Relaxed structures from a DFT study of the etch step COF2(g) → COF (on 1 O and 1 Zn) + F (on 2 Zn) (COF2 breaking its C-F bond) on bare wurtzite ZnO(10-10)

They can include metastable forms, forms that only their symmetry keeps from distorting, and reference structures, such as a clean host or a free molecule. Many lattices were held, and may come from another functional. Learned potentials proposed many of the starting structures, and made any amorphous part.

A slab (1 C, 2 F, 65 O and 64 Zn atoms), relaxed in r2SCAN+rVV10 with the first 64 atoms held:
132
Lattice="12.9027 0 0 0 10.3924 0 0 0 25" pbc="T T F"
O 1.611 1.972 6
O 4.837 1.972 6
O 8.062 1.972 6
O 11.288 1.972 6
O 1.611 7.168 6
O 4.837 7.168 6
O 8.062 7.168 6
O 11.288 7.168 6
Zn 1.607 0.163 6.344
Zn 4.833 0.163 6.344
Zn 8.059 0.163 6.344
Zn 11.284 0.163 6.344
Zn 1.607 5.359 6.344
Zn 4.833 5.359 6.344
Zn 8.059 5.359 6.344
Zn 11.284 5.359 6.344
Zn 3.224 2.578 6.815
Zn 6.45 2.578 6.815
Zn 9.675 2.578 6.815
Zn 12.901 2.578 6.815
Zn 3.224 7.774 6.815
Zn 6.45 7.774 6.815
Zn 9.675 7.774 6.815
Zn 12.901 7.774 6.815
O 3.22 4.541 6.964
O 6.446 4.541 6.964
O 9.671 4.541 6.964
O 12.897 4.541 6.964
O 3.22 9.737 6.964
O 6.446 9.737 6.964
O 9.671 9.737 6.964
O 12.897 9.737 6.964
O 0.003 1.941 8.765
O 3.228 1.941 8.765
O 6.454 1.941 8.765
O 9.68 1.941 8.765
O 0.003 7.137 8.765
O 3.228 7.137 8.765
O 6.454 7.137 8.765
O 9.68 7.137 8.765
Zn -0.001 5.179 8.878
Zn 3.225 5.179 8.878
Zn 6.45 5.179 8.878
Zn 9.676 5.179 8.878
Zn -0.001 10.376 8.878
Zn 3.225 10.376 8.878
Zn 6.45 10.376 8.878
Zn 9.676 10.376 8.878
Zn 1.616 2.556 9.675
Zn 4.841 2.556 9.675
Zn 8.067 2.556 9.675
Zn 11.293 2.556 9.675
Zn 1.616 7.752 9.675
Zn 4.841 7.752 9.675
Zn 8.067 7.752 9.675
Zn 11.293 7.752 9.675
O 1.612 4.53 9.758
O 4.838 4.53 9.758
O 8.064 4.53 9.758
O 11.289 4.53 9.758
O 1.612 9.726 9.758
O 4.838 9.726 9.758
O 8.064 9.726 9.758
O 11.289 9.726 9.758
O 1.628 1.943 11.568
O 4.854 1.94 11.569
O 8.077 1.932 11.561
O 11.307 1.938 11.57
Zn 1.623 5.169 11.629
Zn 4.836 5.16 11.638
Zn 8.067 5.158 11.642
Zn 11.31 5.159 11.638
O 1.622 7.134 11.556
O 4.826 7.133 11.564
O 8.075 7.132 11.566
O 11.33 7.132 11.569
Zn 8.078 10.344 11.644
Zn 11.299 10.348 11.644
Zn 1.624 10.355 11.637
Zn 4.862 10.351 11.643
Zn 9.688 2.585 12.447
Zn 9.703 7.762 12.447
Zn 0.017 2.547 12.475
Zn 3.243 2.544 12.474
Zn 6.47 2.588 12.453
O 9.69 4.546 12.547
Zn 0.042 7.803 12.493
Zn 3.208 7.816 12.473
Zn 6.447 7.762 12.451
O 0.03 4.517 12.568
O 3.214 4.515 12.567
O 6.45 4.549 12.558
O 6.466 9.725 12.554
O 9.69 9.725 12.551
O 0.013 9.764 12.558
O 3.24 9.776 12.555
O 3.251 7.169 14.334
O 0.046 1.929 14.413
O 3.222 1.931 14.41
O 6.479 1.933 14.359
O 9.682 1.926 14.353
Zn 12.778 5.241 14.413
Zn 3.372 5.253 14.405
O 6.456 7.136 14.372
O 9.707 7.137 14.37
O 0.025 7.158 14.371
Zn 6.467 5.171 14.519
Zn 9.674 5.171 14.501
Zn 0.062 10.302 14.529
Zn 3.201 10.307 14.529
Zn 6.476 10.357 14.499
Zn 9.687 10.351 14.497
Zn 4.867 2.704 15.022
Zn 11.297 2.694 15.013
Zn 8.085 2.752 15.001
Zn 8.081 7.94 14.99
Zn 4.844 7.981 15.004
Zn 11.321 7.974 15.006
Zn 1.636 2.7 15.061
O 4.853 4.526 15.312
O 11.283 4.517 15.295
O 1.625 4.627 15.34
O 8.075 4.564 15.338
O 1.632 9.636 15.338
O 4.857 9.797 15.333
O 8.081 9.753 15.329
O 11.307 9.792 15.329
Zn 1.649 7.755 15.428
C 1.657 5.13 16.698
O 1.8 6.388 16.804
F 2.66 4.39 17.311
F 0.502 4.632 17.28

A slab (1 C, 2 F, 65 O and 64 Zn atoms), relaxed in r2SCAN+rVV10 with the first 64 atoms held:
132
Lattice="12.9027 0 0 0 10.3924 0 0 0 25" pbc="T T F"
O 1.611 1.972 6
O 4.837 1.972 6
O 8.062 1.972 6
O 11.288 1.972 6
O 1.611 7.168 6
O 4.837 7.168 6
O 8.062 7.168 6
O 11.288 7.168 6
Zn 1.607 0.163 6.344
Zn 4.833 0.163 6.344
Zn 8.059 0.163 6.344
Zn 11.284 0.163 6.344
Zn 1.607 5.359 6.344
Zn 4.833 5.359 6.344
Zn 8.059 5.359 6.344
Zn 11.284 5.359 6.344
Zn 3.224 2.578 6.815
Zn 6.45 2.578 6.815
Zn 9.675 2.578 6.815
Zn 12.901 2.578 6.815
Zn 3.224 7.774 6.815
Zn 6.45 7.774 6.815
Zn 9.675 7.774 6.815
Zn 12.901 7.774 6.815
O 3.22 4.541 6.964
O 6.446 4.541 6.964
O 9.671 4.541 6.964
O 12.897 4.541 6.964
O 3.22 9.737 6.964
O 6.446 9.737 6.964
O 9.671 9.737 6.964
O 12.897 9.737 6.964
O 0.003 1.941 8.765
O 3.228 1.941 8.765
O 6.454 1.941 8.765
O 9.68 1.941 8.765
O 0.003 7.137 8.765
O 3.228 7.137 8.765
O 6.454 7.137 8.765
O 9.68 7.137 8.765
Zn -0.001 5.179 8.878
Zn 3.225 5.179 8.878
Zn 6.45 5.179 8.878
Zn 9.676 5.179 8.878
Zn -0.001 10.376 8.878
Zn 3.225 10.376 8.878
Zn 6.45 10.376 8.878
Zn 9.676 10.376 8.878
Zn 1.616 2.556 9.675
Zn 4.841 2.556 9.675
Zn 8.067 2.556 9.675
Zn 11.293 2.556 9.675
Zn 1.616 7.752 9.675
Zn 4.841 7.752 9.675
Zn 8.067 7.752 9.675
Zn 11.293 7.752 9.675
O 1.612 4.53 9.758
O 4.838 4.53 9.758
O 8.064 4.53 9.758
O 11.289 4.53 9.758
O 1.612 9.726 9.758
O 4.838 9.726 9.758
O 8.064 9.726 9.758
O 11.289 9.726 9.758
O 1.593 1.938 11.541
O 4.865 1.932 11.541
O 8.038 1.954 11.598
O 11.308 1.964 11.603
Zn 1.593 5.18 11.607
Zn 4.867 5.152 11.627
Zn 11.275 5.157 11.625
O 1.594 7.139 11.558
O 4.837 7.124 11.563
O 8.068 7.118 11.564
O 11.316 7.134 11.574
Zn 1.627 10.362 11.637
Zn 4.854 10.353 11.643
Zn 8.051 10.365 11.646
Zn 11.278 10.374 11.638
Zn 8.054 5.136 11.66
Zn 3.233 2.566 12.405
Zn 9.684 7.767 12.447
Zn 0.042 2.527 12.545
Zn 9.666 2.588 12.471
O 0.011 4.508 12.542
O 3.201 4.542 12.503
Zn 0.021 7.836 12.475
Zn 3.209 7.776 12.452
Zn 6.452 7.768 12.456
O 3.234 9.719 12.517
O 9.674 9.734 12.547
Zn 6.407 2.556 12.559
O 6.445 4.526 12.581
O 9.688 4.552 12.582
O 6.455 9.732 12.574
O 12.9 9.79 12.561
O 3.213 1.901 14.2
Zn 3.41 5.183 14.32
Zn 12.711 5.239 14.316
O 3.211 7.107 14.335
O 9.669 1.958 14.396
O 6.448 7.088 14.361
O 9.696 7.128 14.373
O 0.009 7.152 14.362
O 0.105 1.99 14.513
O 6.341 1.965 14.491
Zn 9.672 5.155 14.547
Zn 3.233 10.34 14.459
Zn 0.039 10.354 14.518
Zn 6.427 10.384 14.534
Zn 9.661 10.373 14.491
Zn 6.432 5.106 14.552
Zn 8.009 2.718 15.028
Zn 11.306 2.703 15.04
Zn 4.832 7.923 14.971
Zn 8.051 7.936 14.965
Zn 11.296 7.996 14.978
Zn 4.644 2.628 15.347
Zn 1.64 7.838 15.287
O 1.636 9.708 15.309
O 4.823 9.727 15.325
O 8.058 9.75 15.307
O 11.294 9.81 15.313
Zn 1.759 2.359 15.411
O 4.805 4.522 15.355
O 8.07 4.541 15.354
O 11.319 4.538 15.364
O 1.587 4.606 15.458
C 1.511 5.225 16.585
F 3.126 2.392 16.74
O 1.598 6.426 16.798
F 1.279 4.428 17.617

A slab (1 C, 2 F, 65 O and 64 Zn atoms), relaxed in r2SCAN+rVV10 with the first 64 atoms held:
132
Lattice="12.9027 0 0 0 10.3924 0 0 0 25" pbc="T T F"
O 1.611 1.972 6
O 4.837 1.972 6
O 8.062 1.972 6
O 11.288 1.972 6
O 1.611 7.168 6
O 4.837 7.168 6
O 8.062 7.168 6
O 11.288 7.168 6
Zn 1.607 0.163 6.344
Zn 4.833 0.163 6.344
Zn 8.059 0.163 6.344
Zn 11.284 0.163 6.344
Zn 1.607 5.359 6.344
Zn 4.833 5.359 6.344
Zn 8.059 5.359 6.344
Zn 11.284 5.359 6.344
Zn 3.224 2.578 6.815
Zn 6.45 2.578 6.815
Zn 9.675 2.578 6.815
Zn 12.901 2.578 6.815
Zn 3.224 7.774 6.815
Zn 6.45 7.774 6.815
Zn 9.675 7.774 6.815
Zn 12.901 7.774 6.815
O 3.22 4.541 6.964
O 6.446 4.541 6.964
O 9.671 4.541 6.964
O 12.897 4.541 6.964
O 3.22 9.737 6.964
O 6.446 9.737 6.964
O 9.671 9.737 6.964
O 12.897 9.737 6.964
O 0.003 1.941 8.765
O 3.228 1.941 8.765
O 6.454 1.941 8.765
O 9.68 1.941 8.765
O 0.003 7.137 8.765
O 3.228 7.137 8.765
O 6.454 7.137 8.765
O 9.68 7.137 8.765
Zn -0.001 5.179 8.878
Zn 3.225 5.179 8.878
Zn 6.45 5.179 8.878
Zn 9.676 5.179 8.878
Zn -0.001 10.376 8.878
Zn 3.225 10.376 8.878
Zn 6.45 10.376 8.878
Zn 9.676 10.376 8.878
Zn 1.616 2.556 9.675
Zn 4.841 2.556 9.675
Zn 8.067 2.556 9.675
Zn 11.293 2.556 9.675
Zn 1.616 7.752 9.675
Zn 4.841 7.752 9.675
Zn 8.067 7.752 9.675
Zn 11.293 7.752 9.675
O 1.612 4.53 9.758
O 4.838 4.53 9.758
O 8.064 4.53 9.758
O 11.289 4.53 9.758
O 1.612 9.726 9.758
O 4.838 9.726 9.758
O 8.064 9.726 9.758
O 11.289 9.726 9.758
O 1.625 1.937 11.563
O 4.85 1.933 11.562
O 8.078 1.933 11.563
O 11.311 1.937 11.567
Zn 1.627 5.153 11.645
Zn 4.855 5.153 11.646
Zn 8.078 5.152 11.646
Zn 11.304 5.151 11.646
O 1.625 7.13 11.563
O 4.852 7.13 11.563
O 8.075 7.13 11.563
O 11.302 7.129 11.564
Zn 4.852 10.35 11.644
Zn 8.075 10.348 11.646
Zn 1.627 10.355 11.639
Zn 11.3 10.353 11.642
Zn 3.238 2.591 12.448
Zn 6.464 2.58 12.449
Zn 9.693 2.579 12.449
Zn 9.689 7.777 12.448
Zn 0.021 2.587 12.464
Zn 0.013 7.771 12.451
Zn 3.239 7.768 12.453
Zn 6.463 7.776 12.453
O 0.013 4.547 12.567
O 6.465 4.54 12.565
O 9.69 4.539 12.562
O 3.239 4.55 12.564
O 0.014 9.734 12.555
O 3.234 9.731 12.557
O 6.462 9.737 12.565
O 9.689 9.738 12.563
O 0.023 1.946 14.376
O 3.241 1.949 14.35
O 6.466 1.943 14.365
O 9.696 1.943 14.366
O 0.022 7.145 14.372
O 3.237 7.144 14.374
O 6.463 7.138 14.369
O 9.689 7.137 14.362
Zn 0.019 5.173 14.521
Zn 3.232 5.172 14.521
Zn 6.461 5.172 14.519
Zn 9.688 5.171 14.513
Zn 3.247 10.38 14.485
Zn 6.46 10.37 14.519
Zn 9.686 10.37 14.516
Zn 12.895 10.375 14.481
Zn 4.851 2.76 14.992
Zn 8.081 2.76 14.989
Zn 11.309 2.763 14.996
Zn 1.632 7.959 15.008
Zn 4.855 7.956 15.007
Zn 8.078 7.956 14.991
Zn 11.302 7.951 14.991
Zn 1.637 2.745 15.053
O 1.625 4.569 15.35
O 4.848 4.571 15.339
O 8.076 4.571 15.338
O 11.303 4.575 15.337
O 1.619 9.786 15.331
O 4.842 9.771 15.334
O 8.074 9.767 15.339
O 11.302 9.763 15.332
F 2.179 1.359 17.127
F 0.353 0.327 17.537
C 1.661 0.196 17.58
O 2.277 9.74 18.1
